Relaxed point defects in CdSiN2 (Pna21)

Each is one defect in a periodic cell, named by the atoms that it adds and removes. Nearby atoms may have rearranged, and its site needn't be the most stable one. Unless it was free, the lattice is the bulk crystal's, which may come from another functional.

V in place of one Cd atom (Cd15N32Si16V, charge -1, atomic moments summing to 2.1 μB), relaxed in HSE06:
64
Lattice="-5.3795 -6.7143 5.2497 5.3795 -6.7143 5.2497 -5.3795 6.7143 5.2497" pbc="T T T"
N -2.003 2.215 2.24
Cd -0.383 -0.785 2.573
N -0.212 -3.899 4.36
N -2.88 0.547 4.351
N -3.372 -2.19 4.867
N -0.678 -1.145 4.85
V -4.968 -5.827 5.055
Cd 0.423 -5.892 5.243
Cd -2.31 -4.196 5.249
Cd -4.959 0.844 5.247
Cd -2.243 2.528 5.239
Cd 3.112 -4.174 5.25
Si -5.045 -2.489 5.272
Si 0.325 -2.52 5.259
Si -2.351 -0.829 5.259
Si -5.047 4.197 5.272
N -2.484 -7.263 6.983
N 2.888 -7.243 6.978
N -5.189 -2.791 6.978
N 0.19 -2.828 6.972
N -2.488 -0.522 6.972
N -5.199 3.886 6.981
N -4.696 -5.552 7.324
N 0.684 -5.566 7.492
N -2.012 -4.511 7.488
N -4.696 1.15 7.504
N -7.4 2.197 7.508
N -2.007 2.228 7.506
Si -3.049 -5.875 7.849
Si -5.693 -4.203 7.848
Cd -3.12 -9.241 7.871
Cd 2.293 -9.234 7.872
Cd -0.408 -7.547 7.863
Si 2.362 -5.87 7.889
Si -0.338 -4.201 7.888
Cd -3.105 -2.525 7.866
Cd -0.436 -0.873 7.893
Cd -5.804 -0.818 7.87
Si -3.014 0.848 7.893
Si -5.721 2.516 7.898
N -0.162 -10.598 9.627
N -2.937 -6.184 9.575
N -5.53 -3.912 9.572
N -0.209 -3.885 9.599
N -8.318 0.507 9.63
N -2.854 0.539 9.604
N -3.372 -8.932 10.119
N -0.692 -7.842 10.114
N -8.741 -2.239 10.127
N -3.348 -2.199 10.116
N -6.061 -1.156 10.115
N -0.629 -1.109 10.152
Si -2.375 -7.543 10.501
Cd -4.982 -5.896 10.541
Cd -2.286 -4.203 10.489
Si -5.029 -2.526 10.497
Si -7.745 -0.856 10.525
Si -2.325 -0.834 10.522
N -2.519 -7.24 12.219
N -5.166 -2.838 12.212
N -4.729 -5.586 12.857
Cd -3.105 -9.243 13.12
Si -3.028 -5.886 13.168
Si -5.717 -4.175 13.157
